Relaxed structures: R-3c Ba3W2O9(01-12) on Pn-3m Cu2O(110)

1 cell of Ba3W2O9(01-12) on 3 of Cu2O(110), with [01-1-1] along [1-11]; the film is strained by +2.8% and −1.2% in the plane and +0.0% along its normal. The learned potential PET-MAD placed the film on the substrate, for up to three pairs of terminations. DFT then relaxed up to 6 Å on each side of the interface, with the rest of the substrate held and the rest of the film rigid, and the same atoms of each slab alone.

The interface (24 Ba, 96 Cu, 120 O and 16 W atoms), relaxed in r2SCAN+rVV10:
256
Lattice="4.2398 5.996 0 -8.4796 5.996 0 0 0 60.48" pbc="T T F"
Cu -2.422 3.002 7.627
Cu 1.818 3.002 7.627
Cu -2.422 8.998 7.627
O -4.191 3.002 8.28
O 0.049 3.002 8.28
O -6.235 6.001 8.309
O -1.995 6.001 8.309
O 2.245 6.001 8.309
O -4.191 8.998 8.28
Cu -0.877 1.411 8.438
Cu -5.115 4.595 8.442
Cu -0.875 4.595 8.442
Cu -5.117 7.407 8.438
Cu -0.877 7.407 8.438
Cu -5.115 10.591 8.442
Cu -7.337 6.001 9.756
Cu -3.097 6.001 9.756
Cu 1.143 6.001 9.756
Cu -3.316 2.997 9.943
Cu 0.923 2.997 9.943
Cu -3.316 8.993 9.943
Cu -1 1.518 11.299
O -2.087 3.004 11.322
Cu -5.236 4.486 11.294
Cu -0.996 4.486 11.294
O -8.429 6.001 11.256
O -4.189 6.001 11.256
O 0.05 6.001 11.256
Cu -5.24 7.514 11.299
Cu -1 7.514 11.299
O -6.327 9 11.322
O -2.087 9 11.322
Cu -5.236 10.482 11.294
Cu -3.18 2.998 12.778
Cu 1.06 2.998 12.778
Cu -7.42 5.996 12.778
Cu -3.18 5.996 12.778
Cu 1.06 5.996 12.778
Cu -3.18 8.994 12.778
Cu -1.06 1.499 14.277
O -4.24 2.998 14.277
O 0 2.998 14.277
Cu -5.3 4.497 14.277
Cu -1.06 4.497 14.277
Cu 3.18 4.497 14.277
O -6.36 5.996 14.277
O -2.12 5.996 14.277
O 2.12 5.996 14.277
Cu -5.3 7.495 14.277
Cu -1.06 7.495 14.277
O -4.24 8.994 14.277
Cu -3.18 2.998 15.776
Cu 1.06 2.998 15.776
Cu -7.42 5.996 15.776
Cu -3.18 5.996 15.776
Cu 1.06 5.996 15.776
Cu -3.18 8.994 15.776
O 0 0 17.275
Cu -1.06 1.499 17.275
O -2.12 2.998 17.275
O 2.12 2.998 17.275
Cu -5.3 4.497 17.275
Cu -1.06 4.497 17.275
Cu 3.18 4.497 17.275
O -4.24 5.996 17.275
O 0 5.996 17.275
Cu -5.3 7.495 17.275
Cu -1.06 7.495 17.275
O -2.12 8.994 17.275
Cu -3.18 2.998 18.774
Cu 1.06 2.998 18.774
Cu -7.42 5.996 18.774
Cu -3.18 5.996 18.774
Cu 1.06 5.996 18.774
Cu -3.18 8.994 18.774
Cu -1.06 1.499 20.273
O -4.24 2.998 20.273
O 0 2.998 20.273
Cu -5.3 4.497 20.273
Cu -1.06 4.497 20.273
Cu 3.18 4.497 20.273
O -6.36 5.996 20.273
O -2.12 5.996 20.273
O 2.12 5.996 20.273
Cu -5.3 7.495 20.273
Cu -1.06 7.495 20.273
O -4.24 8.994 20.273
Cu -3.18 2.998 21.772
Cu 1.06 2.998 21.772
Cu -7.42 5.996 21.772
Cu -3.18 5.996 21.772
Cu 1.06 5.996 21.772
Cu -3.18 8.994 21.772
O 0 0 23.271
Cu -1.06 1.499 23.271
O -2.12 2.998 23.271
O 2.12 2.998 23.271
Cu -5.3 4.497 23.271
Cu -1.06 4.497 23.271
Cu 3.18 4.497 23.271
O -4.24 5.996 23.271
O 0 5.996 23.271
Cu -5.3 7.495 23.271
Cu -1.06 7.495 23.271
O -2.12 8.994 23.271
Cu -3.18 2.998 24.77
Cu 1.06 2.998 24.77
Cu -7.42 5.996 24.77
Cu -3.18 5.996 24.77
Cu 1.06 5.996 24.77
Cu -3.18 8.994 24.77
Cu -1.05 1.496 26.221
Cu -5.239 4.479 26.213
Cu -0.99 4.491 26.219
O -6.283 5.992 26.193
O -2.019 6.017 26.181
Cu -5.224 7.504 26.21
Cu -0.984 7.529 26.198
Cu -5.285 10.472 26.228
O -4.148 3.007 26.334
O 0.049 2.978 26.309
O 2.123 5.983 26.255
O -4.16 9.006 26.323
Cu -3.239 5.927 27.544
Cu -7.623 5.981 27.459
Cu 0.842 6.099 27.59
Cu 1.006 2.915 27.894
Cu -3.196 3.016 27.928
Cu -3.385 8.997 28.025
Cu 2.926 4.38 28.934
O -4.487 5.799 28.875
O 3.888 5.985 28.886
Cu -5.401 7.432 28.908
O -0.401 6.158 28.987
Cu -1.326 1.55 29.105
Cu -5.626 4.334 29.086
Cu -1.341 4.574 29.167
Cu -1.536 7.577 29.318
O 2.01 2.844 29.44
O -2.266 3.052 29.511
O -2.571 9.042 29.707
Cu -7.306 6.148 29.898
Cu 0.987 5.696 30.101
Cu -3.368 5.712 30.355
O -6.154 6.149 31.337
O 2.159 5.052 31.374
Ba 1.081 2.609 32.017
Ba -3.691 10.107 32.068
O -3.082 5.661 32.167
O 0.541 7.491 32.273
W -4.863 6.025 32.654
W 1.616 6.158 32.784
O -4.67 7.831 32.912
O -1.059 1.07 32.969
O -5.276 4.136 33.022
O 0.008 4.893 33.127
Ba -2.531 3.444 33.803
O 2.4 4.511 33.939
O -6.484 6.158 33.965
Ba -1.615 7.179 33.98
O -4.082 5.747 34.582
O 1.139 6.566 34.699
O 0.474 2.751 34.794
O -3.068 9.687 34.765
W 0.682 4.517 35.045
W -5.764 4.598 35.045
O -4.617 3.272 35.547
O -0.953 5.1 35.624
Ba 3.834 6.186 35.618
Ba -5.301 8.114 35.651
O 1.685 4.612 36.549
O -6.015 5.522 36.564
O -1.809 2.488 36.689
O -2.571 7.511 36.686
O 0.843 1.96 37.566
Ba -3.309 4.951 37.552
Ba 0.276 6.917 37.552
O -3.938 9.863 37.573
W -0.771 2.527 38.17
W -2.879 8.511 38.169
O -0.548 4.306 38.443
O -1.294 9.336 38.438
O 2.974 6.538 38.536
O -4.579 7.384 38.542
O -2.499 2.642 39.322
Ba 2.312 3.746 39.333
Ba -6.993 5.816 39.324
O -2.182 6.921 39.327
O -0.101 2.182 40.109
O -3.41 9.023 40.113
O -4.135 5.256 40.208
O 0.855 6.224 40.213
W -3.907 7.035 40.479
W 2.441 7.05 40.481
Ba -1.372 4.606 41.105
O 3.496 5.693 41.077
O -5.521 7.606 41.078
Ba -0.719 8.638 41.102
O -2.08 2.054 41.967
O -2.888 7.097 41.977
O 1.313 4.046 42.112
O -6.366 5.004 42.108
Ba 0.602 1.489 42.98
O -3.725 4.494 42.994
O -0.026 6.401 43.001
Ba -4.292 9.451 42.98
W 1.032 5.049 43.597
W -5.339 5.061 43.599
O 2.618 5.875 43.866
O -5.116 6.84 43.871
O -0.667 3.922 43.971
O -1.594 9.072 43.964
Ba -3.081 2.354 44.752
O 1.73 3.459 44.755
O -7.067 5.176 44.75
Ba -2.256 6.28 44.761
O -4.669 4.716 45.537
O 0.502 5.561 45.541
O -0.223 1.794 45.637
O -3.713 8.758 45.642
W 0.005 3.573 45.907
W -2.127 9.584 45.91
O -1.609 4.144 46.507
Ba 3.193 5.176 46.53
Ba -5.94 7.14 46.533
O -1.072 8.227 46.505
O 1.024 3.635 47.405
O -2.408 10.584 47.395
O -3.287 6.569 47.53
O 1.787 7.486 47.527
O 0.173 0.99 48.503
Ba -4.018 4.018 48.459
Ba -0.379 5.938 48.454
O -4.633 8.882 48.505
W -1.476 1.567 49.043
W -3.539 7.519 49.043
O -1.206 3.348 49.294
O -1.951 8.374 49.288
O 2.277 5.611 49.479
O -5.216 6.409 49.483
O -2.8 5.94 50.141
O 1.027 7.729 50.139
Ba 1.76 2.797 50.245
Ba -3.45 10.982 50.237
O -0.845 1.298 51.02
O -4 8.023 51.022
O -4.76 4.301 51.212
O 0.14 5.333 51.213
W -4.528 6.127 51.475
W 1.783 6.163 51.471
Ba -2.027 3.711 51.792
Ba -1.327 7.711 51.785
O 2.738 4.751 51.996
O -6.176 6.556 51.997
O -3.313 6.035 52.801
O 1.291 7.28 52.796

The strained slab of R-3c Ba3W2O9(01-12) alone (24 Ba, 72 O and 16 W atoms), relaxed in r2SCAN+rVV10:
112
Lattice="4.2398 5.996 0 -8.4796 5.996 0 0 0 34.56" pbc="T T F"
O 2.143 4.86 6.518
O -5.946 6.085 6.516
O -3.112 5.561 7.294
O 0.707 7.358 7.298
Ba 1.237 2.413 7.527
Ba -3.71 10.41 7.528
W -4.745 5.985 7.849
W 1.65 5.959 7.851
O -0.943 0.776 8.14
O -4.526 7.808 8.139
O -5.271 4.096 8.308
O 0.043 4.834 8.308
Ba -2.542 3.314 9.104
Ba -1.605 7.148 9.108
O 2.405 4.377 9.185
O -6.487 6.172 9.184
O -4.057 5.707 9.848
O 1.159 6.514 9.852
O 0.391 2.778 10.031
O -3.086 9.738 10.033
W -5.742 4.601 10.283
W 0.675 4.556 10.283
O -0.974 5.132 10.819
O -0.411 9.233 10.819
Ba 3.821 6.174 10.886
Ba -5.268 8.103 10.882
O 1.651 4.628 11.8
O -5.997 5.549 11.797
O -1.843 2.504 11.926
O -2.606 7.536 11.926
O 0.811 1.985 12.805
Ba -3.341 4.975 12.791
Ba 0.244 6.941 12.79
O -3.969 9.887 12.811
W -0.803 2.552 13.409
W -2.911 8.535 13.407
O -0.58 4.33 13.682
O -1.326 9.361 13.676
O 2.942 6.562 13.774
O -4.611 7.409 13.781
O -2.531 2.666 14.561
Ba 2.28 3.77 14.571
Ba -7.025 5.84 14.562
O -2.214 6.945 14.566
O -0.133 2.207 15.348
O -4.167 5.281 15.447
O -3.442 9.047 15.351
O 0.823 6.248 15.452
W -3.939 7.06 15.718
W 2.409 7.075 15.72
Ba -1.404 4.631 16.343
O 3.464 5.718 16.316
O -5.553 7.63 16.317
Ba -0.75 8.663 16.341
O -2.112 2.078 17.206
O -2.92 7.122 17.215
O -6.398 5.028 17.346
O 1.281 4.071 17.351
Ba 0.571 1.513 18.219
O -3.757 4.519 18.233
O -0.058 6.425 18.24
Ba -4.323 9.475 18.219
W -5.371 5.086 18.837
W 1 5.073 18.836
O 2.586 5.899 19.105
O -5.148 6.864 19.11
O -0.699 3.947 19.209
O -1.626 9.097 19.203
Ba -3.113 2.378 19.991
O 1.698 3.483 19.994
O -7.099 5.2 19.989
Ba -2.288 6.304 20
O -4.701 4.741 20.776
O 0.47 5.585 20.78
O -0.255 1.819 20.875
O -3.745 8.783 20.88
W -0.027 3.598 21.146
W -2.159 9.609 21.148
O -1.641 4.168 21.745
O -1.104 8.252 21.744
Ba 3.161 5.201 21.769
Ba -5.972 7.165 21.772
O 0.992 3.66 22.644
O -2.44 10.608 22.634
O -3.319 6.594 22.768
O 1.756 7.511 22.765
O 0.141 1.014 23.742
Ba -4.05 4.042 23.698
Ba -0.411 5.963 23.692
O -4.665 8.906 23.744
W -1.508 1.592 24.282
W -3.571 7.544 24.282
O -1.238 3.373 24.533
O -1.983 8.399 24.527
O 2.245 5.635 24.718
O -5.248 6.434 24.721
O -2.832 5.964 25.38
O 0.995 7.754 25.377
Ba 1.728 2.821 25.484
Ba -3.482 11.007 25.476
O -0.877 1.323 26.259
O -4.032 8.047 26.261
O -4.792 4.325 26.451
O 0.108 5.358 26.452
W -4.56 6.152 26.713
W 1.752 6.187 26.71
Ba -2.059 3.735 27.03
Ba -1.359 7.736 27.024
O 2.706 4.776 27.234
O -6.208 6.581 27.236
O -3.345 6.059 28.04
O 1.259 7.304 28.035
